Relaxed structures from a DFT study of the reaction Ge2H6(g) → GeH3* + GeH3* (dissociative adsorption) at two top atoms that surface each other across a trough (bare Si and bare Si) on otherwise H-covered Si(110)

They can include metastable forms and reference structures, such as a clean host or a free molecule. Learned potentials proposed many of the starting structures, and made any amorphous part.

A slab (Ge2H28Si60), relaxed in r2SCAN+rVV10 with the first 24 atoms held:
90
Lattice="11.5311 0 0 0 10.8716 0 0 0 25" pbc="T T F"
H 0 0.499 6
H 3.844 0.499 6
H 7.687 0.499 6
H 1.922 3.578 6
H 5.766 3.578 6
H 9.609 3.578 6
H 0 5.934 6
H 3.844 5.934 6
H 7.687 5.934 6
H 1.922 9.014 6
H 5.766 9.014 6
H 9.609 9.014 6
Si 0 1.359 7.217
Si 3.844 1.359 7.217
Si 7.687 1.359 7.217
Si 1.922 2.718 7.217
Si 5.766 2.718 7.217
Si 9.609 2.718 7.217
Si 0 6.795 7.217
Si 3.844 6.795 7.217
Si 7.687 6.795 7.217
Si 1.922 8.154 7.217
Si 5.766 8.154 7.217
Si 9.609 8.154 7.217
Si 0.001 0 9.13
Si 3.847 0.003 9.13
Si 7.683 0 9.125
Si 1.925 4.079 9.128
Si 5.764 4.076 9.145
Si 9.607 4.084 9.122
Si 0.002 5.429 9.122
Si 3.845 5.437 9.144
Si 7.683 5.433 9.128
Si 1.926 9.513 9.125
Si 5.762 9.509 9.13
Si 9.608 9.513 9.13
Si 3.846 1.374 11.042
Si 7.687 1.376 11.03
Si 11.525 1.381 11.034
Si 9.605 2.735 11.041
Si 0.004 6.777 11.041
Si 1.921 8.137 11.03
Si 5.762 8.139 11.042
Si 9.614 8.131 11.034
Si 1.924 2.73 11.051
Si 5.763 2.737 11.09
Si 3.845 6.776 11.09
Si 7.684 6.782 11.051
Si 11.517 0.015 12.936
Si 1.9 9.537 12.904
Si 5.771 9.524 12.93
Si 9.622 9.497 12.937
Si 7.708 10.847 12.903
Si 3.837 10.861 12.93
Si 1.92 4.07 12.991
Si 9.607 4.078 12.976
Si 0.001 5.434 12.976
Si 7.688 5.443 12.99
Si 5.769 4.08 13.055
Si 3.839 5.433 13.054
Si 7.711 1.297 14.816
Si 1.897 8.215 14.817
Si 3.846 1.316 14.855
Si 11.527 1.347 14.869
Si 5.789 2.624 14.922
Si 1.928 2.672 14.879
Si 9.602 2.684 14.867
Si 0.006 6.829 14.867
Si 7.679 6.841 14.879
Si 3.819 6.888 14.921
Si 5.762 8.196 14.855
Si 9.611 8.166 14.87
H 7.732 0.405 16.014
H 1.877 9.106 16.016
H 3.832 0.434 16.063
H 11.515 0.457 16.07
H 1.929 3.531 16.101
H 9.568 3.54 16.093
H 0.039 5.972 16.093
H 7.678 5.981 16.1
H 5.776 9.078 16.063
H 9.623 9.055 16.071
Ge 5.929 3.199 17.234
Ge 3.685 6.307 17.23
H 6.872 4.34 17.587
H 2.744 5.162 17.582
H 4.557 3.452 17.849
H 5.059 6.053 17.838
H 6.476 1.915 17.861
H 3.138 7.586 17.866

A slab (Ge2H28Si60), relaxed in r2SCAN+rVV10 with the first 24 atoms held:
90
Lattice="11.5311 0 0 0 10.8716 0 0 0 27.5" pbc="T T F"
H 0 0.499 6
H 3.844 0.499 6
H 7.687 0.499 6
H 1.922 3.578 6
H 5.766 3.578 6
H 9.609 3.578 6
H 0 5.934 6
H 3.844 5.934 6
H 7.687 5.934 6
H 1.922 9.014 6
H 5.766 9.014 6
H 9.609 9.014 6
Si 0 1.359 7.217
Si 3.844 1.359 7.217
Si 7.687 1.359 7.217
Si 1.922 2.718 7.217
Si 5.766 2.718 7.217
Si 9.609 2.718 7.217
Si 0 6.795 7.217
Si 3.844 6.795 7.217
Si 7.687 6.795 7.217
Si 1.922 8.154 7.217
Si 5.766 8.154 7.217
Si 9.609 8.154 7.217
Si 0 0.001 9.131
Si 3.844 0.001 9.131
Si 7.687 0.001 9.13
Si 1.922 4.076 9.131
Si 5.766 4.076 9.131
Si 9.609 4.076 9.13
Si 0 5.433 9.126
Si 3.844 5.433 9.129
Si 7.688 5.434 9.13
Si 1.922 9.515 9.129
Si 5.765 9.515 9.127
Si 9.609 9.515 9.13
Si 7.687 1.361 11.049
Si 0 6.795 11.039
Si 3.844 6.799 11.045
Si 7.689 6.794 11.049
Si 1.92 8.154 11.047
Si 5.768 8.153 11.042
Si 9.61 8.154 11.048
Si 0 1.359 11.052
Si 3.843 1.356 11.053
Si 1.923 2.718 11.051
Si 5.763 2.719 11.052
Si 9.609 2.718 11.05
Si 0.002 0.001 12.974
Si 1.918 4.078 12.972
Si 5.766 4.076 12.976
Si 9.609 4.077 12.97
Si 3.841 5.437 12.966
Si 7.686 5.438 12.971
Si 11.529 5.439 12.956
Si 1.921 9.505 12.971
Si 5.769 9.511 12.957
Si 9.612 9.51 12.97
Si 3.844 10.867 12.975
Si 7.692 10.87 12.966
Si 3.836 6.862 14.848
Si 0.004 1.371 14.886
Si 3.848 1.366 14.885
Si 7.694 1.362 14.877
Si 1.927 2.712 14.885
Si 5.773 2.704 14.884
Si 9.612 2.711 14.882
Si 7.688 6.796 14.889
Si 11.515 6.787 14.876
Si 9.605 8.145 14.884
Si 1.891 8.152 14.903
Si 5.782 8.161 14.883
H 3.905 5.7 15.941
H 0.004 0.496 16.098
H 3.843 0.493 16.098
H 7.695 0.487 16.089
H 1.931 3.593 16.093
H 5.777 3.577 16.096
H 9.607 3.584 16.095
H 7.684 5.921 16.1
H 11.497 5.874 16.055
H 1.913 9.046 16.095
H 9.614 9.018 16.097
H 5.771 9.06 16.072
H 4.464 7.396 17.545
Ge 4.216 5.839 17.679
H 1.076 7.388 17.955
H 0.992 4.95 18.281
Ge 1.887 6.182 18.442
H 2.064 6.384 19.955

A slab (Ge2H28Si60), relaxed in r2SCAN+rVV10 with the first 24 atoms held:
90
Lattice="11.5311 0 0 0 10.8716 0 0 0 27.5" pbc="T T F"
H 0 0.499 6
H 3.844 0.499 6
H 7.687 0.499 6
H 1.922 3.578 6
H 5.766 3.578 6
H 9.609 3.578 6
H 0 5.934 6
H 3.844 5.934 6
H 7.687 5.934 6
H 1.922 9.014 6
H 5.766 9.014 6
H 9.609 9.014 6
Si 0 1.359 7.217
Si 3.844 1.359 7.217
Si 7.687 1.359 7.217
Si 1.922 2.718 7.217
Si 5.766 2.718 7.217
Si 9.609 2.718 7.217
Si 0 6.795 7.217
Si 3.844 6.795 7.217
Si 7.687 6.795 7.217
Si 1.922 8.154 7.217
Si 5.766 8.154 7.217
Si 9.609 8.154 7.217
Si 0 0.001 9.131
Si 3.844 0.001 9.131
Si 7.687 0.001 9.13
Si 1.922 4.076 9.131
Si 5.766 4.076 9.13
Si 9.609 4.076 9.13
Si 0 5.433 9.126
Si 3.844 5.433 9.129
Si 7.688 5.434 9.131
Si 1.922 9.515 9.129
Si 5.766 9.515 9.127
Si 9.609 9.515 9.13
Si 7.687 1.361 11.05
Si 0 6.795 11.04
Si 3.844 6.799 11.043
Si 7.689 6.795 11.049
Si 1.921 8.154 11.045
Si 5.768 8.153 11.043
Si 9.611 8.154 11.048
Si 0 1.359 11.053
Si 3.843 1.357 11.054
Si 1.923 2.718 11.052
Si 5.763 2.72 11.052
Si 9.609 2.719 11.051
Si 0.003 0 12.974
Si 1.919 4.078 12.972
Si 5.766 4.077 12.974
Si 9.609 4.078 12.971
Si 3.841 5.438 12.965
Si 7.686 5.439 12.972
Si 11.53 5.441 12.958
Si 1.923 9.506 12.968
Si 5.768 9.51 12.96
Si 9.613 9.509 12.97
Si 3.845 10.869 12.976
Si 7.692 10.868 12.965
Si 3.833 6.857 14.85
Si 0.005 1.37 14.885
Si 3.849 1.37 14.888
Si 7.695 1.36 14.875
Si 1.927 2.714 14.886
Si 5.777 2.704 14.882
Si 9.612 2.709 14.882
Si 7.686 6.796 14.891
Si 11.515 6.79 14.879
Si 9.604 8.146 14.886
Si 1.892 8.154 14.9
Si 5.777 8.158 14.886
H 3.906 5.67 15.926
H 0.005 0.497 16.099
H 3.845 0.497 16.101
H 7.694 0.486 16.087
H 1.925 3.595 16.096
H 5.791 3.578 16.093
H 9.607 3.582 16.095
H 7.682 5.921 16.102
H 11.502 5.88 16.06
H 9.611 9.02 16.098
H 1.919 9.056 16.086
H 5.762 9.054 16.077
H 4.568 7.301 17.556
Ge 4.184 5.77 17.664
H 1.124 7.483 17.936
H 0.937 5.061 18.336
Ge 1.889 6.257 18.446
H 2.105 6.489 19.949

A slab (Ge2H28Si60), relaxed in r2SCAN+rVV10 with the first 24 atoms held:
90
Lattice="11.5311 0 0 0 10.8716 0 0 0 27.5" pbc="T T F"
H 0 0.499 6
H 3.844 0.499 6
H 7.687 0.499 6
H 1.922 3.578 6
H 5.766 3.578 6
H 9.609 3.578 6
H 0 5.934 6
H 3.844 5.934 6
H 7.687 5.934 6
H 1.922 9.014 6
H 5.766 9.014 6
H 9.609 9.014 6
Si 0 1.359 7.217
Si 3.844 1.359 7.217
Si 7.687 1.359 7.217
Si 1.922 2.718 7.217
Si 5.766 2.718 7.217
Si 9.609 2.718 7.217
Si 0 6.795 7.217
Si 3.844 6.795 7.217
Si 7.687 6.795 7.217
Si 1.922 8.154 7.217
Si 5.766 8.154 7.217
Si 9.609 8.154 7.217
Si 3.845 0.001 9.132
Si 7.689 0.003 9.134
Si 1.92 4.079 9.127
Si 5.769 4.069 9.137
Si 9.609 4.075 9.133
Si 3.848 5.427 9.12
Si 7.686 5.434 9.128
Si 11.528 5.437 9.131
Si 1.923 9.516 9.13
Si 5.768 9.518 9.126
Si 9.606 9.513 9.13
Si 11.529 10.869 9.129
Si 0.001 1.356 11.047
Si 1.925 2.709 11.035
Si 3.848 6.809 11.024
Si 7.687 6.789 11.05
Si 11.523 6.803 11.048
Si 5.774 8.16 11.047
Si 3.853 1.357 11.052
Si 7.681 1.356 11.057
Si 5.769 2.725 11.069
Si 9.606 2.714 11.054
Si 1.919 8.155 11.051
Si 9.6 8.162 11.056
Si 3.873 5.36 12.885
Si 3.85 0.037 13.002
Si 11.528 0.003 12.976
Si 7.681 0.052 13.018
Si 1.907 4.067 12.951
Si 9.604 4.07 12.976
Si 7.667 5.41 12.953
Si 11.525 5.431 12.954
Si 1.939 9.532 12.961
Si 5.768 9.544 12.952
Si 9.594 9.539 12.968
Si 5.784 3.992 13.054
Si 3.856 6.887 14.644
Si 11.521 1.383 14.875
Si 3.937 1.456 14.884
Si 7.572 1.469 14.91
Si 1.936 2.698 14.855
Si 9.577 2.703 14.888
Si 7.719 6.781 14.858
Si 11.517 6.788 14.871
Si 1.898 8.142 14.878
Si 5.811 8.149 14.861
Si 9.613 8.161 14.866
Si 5.743 2.948 15.168
H 3.861 5.652 15.841
H 1.88 3.631 16.029
H 0.012 0.502 16.086
H 3.842 0.537 16.068
H 7.655 0.549 16.092
H 9.634 3.604 16.083
H 7.738 5.938 16.09
H 11.525 5.934 16.099
H 2.002 8.974 16.114
H 5.699 8.975 16.101
H 9.608 9.006 16.1
H 5.749 6.25 17.346
Ge 4.342 5.681 17.42
H 3.354 2.55 17.715
H 3.379 6.759 17.934
Ge 4.171 3.541 18.512
H 5.595 3.064 18.737
H 3.486 3.822 19.855

A slab (Ge2H28Si60), relaxed in r2SCAN+rVV10 with the first 24 atoms held:
90
Lattice="11.5311 0 0 0 10.8716 0 0 0 27.5" pbc="T T F"
H 0 0.499 6
H 3.844 0.499 6
H 7.687 0.499 6
H 1.922 3.578 6
H 5.766 3.578 6
H 9.609 3.578 6
H 0 5.934 6
H 3.844 5.934 6
H 7.687 5.934 6
H 1.922 9.014 6
H 5.766 9.014 6
H 9.609 9.014 6
Si 0 1.359 7.217
Si 3.844 1.359 7.217
Si 7.687 1.359 7.217
Si 1.922 2.718 7.217
Si 5.766 2.718 7.217
Si 9.609 2.718 7.217
Si 0 6.795 7.217
Si 3.844 6.795 7.217
Si 7.687 6.795 7.217
Si 1.922 8.154 7.217
Si 5.766 8.154 7.217
Si 9.609 8.154 7.217
Si 0.001 0 9.13
Si 3.847 0.003 9.13
Si 7.683 0 9.125
Si 1.925 4.079 9.128
Si 5.764 4.076 9.145
Si 9.607 4.084 9.122
Si 0.002 5.429 9.122
Si 3.845 5.437 9.144
Si 7.683 5.433 9.128
Si 1.926 9.513 9.125
Si 5.762 9.509 9.13
Si 9.608 9.513 9.13
Si 3.846 1.374 11.042
Si 7.687 1.376 11.03
Si 11.525 1.381 11.034
Si 9.605 2.735 11.041
Si 0.004 6.777 11.041
Si 1.921 8.137 11.03
Si 5.762 8.139 11.042
Si 9.614 8.131 11.034
Si 1.924 2.73 11.051
Si 5.763 2.737 11.09
Si 3.845 6.776 11.09
Si 7.684 6.782 11.051
Si 11.517 0.015 12.936
Si 1.9 9.537 12.904
Si 5.771 9.524 12.93
Si 9.622 9.497 12.937
Si 7.708 10.847 12.903
Si 3.837 10.861 12.93
Si 1.92 4.07 12.991
Si 9.607 4.078 12.976
Si 0.001 5.434 12.976
Si 7.688 5.443 12.99
Si 5.769 4.08 13.055
Si 3.839 5.433 13.054
Si 7.711 1.297 14.816
Si 1.897 8.215 14.817
Si 3.846 1.316 14.855
Si 11.527 1.347 14.869
Si 5.789 2.624 14.922
Si 1.928 2.672 14.879
Si 9.602 2.684 14.867
Si 0.006 6.829 14.867
Si 7.679 6.841 14.879
Si 3.819 6.888 14.921
Si 5.762 8.196 14.855
Si 9.611 8.166 14.87
H 7.732 0.405 16.014
H 1.877 9.106 16.016
H 3.832 0.434 16.063
H 11.515 0.457 16.07
H 1.929 3.531 16.101
H 9.568 3.54 16.093
H 0.039 5.972 16.093
H 7.678 5.981 16.1
H 5.776 9.078 16.063
H 9.623 9.055 16.071
Ge 5.928 3.199 17.234
Ge 3.685 6.307 17.23
H 6.872 4.34 17.587
H 2.744 5.162 17.582
H 4.557 3.452 17.849
H 5.059 6.053 17.838
H 6.476 1.915 17.861
H 3.138 7.586 17.866
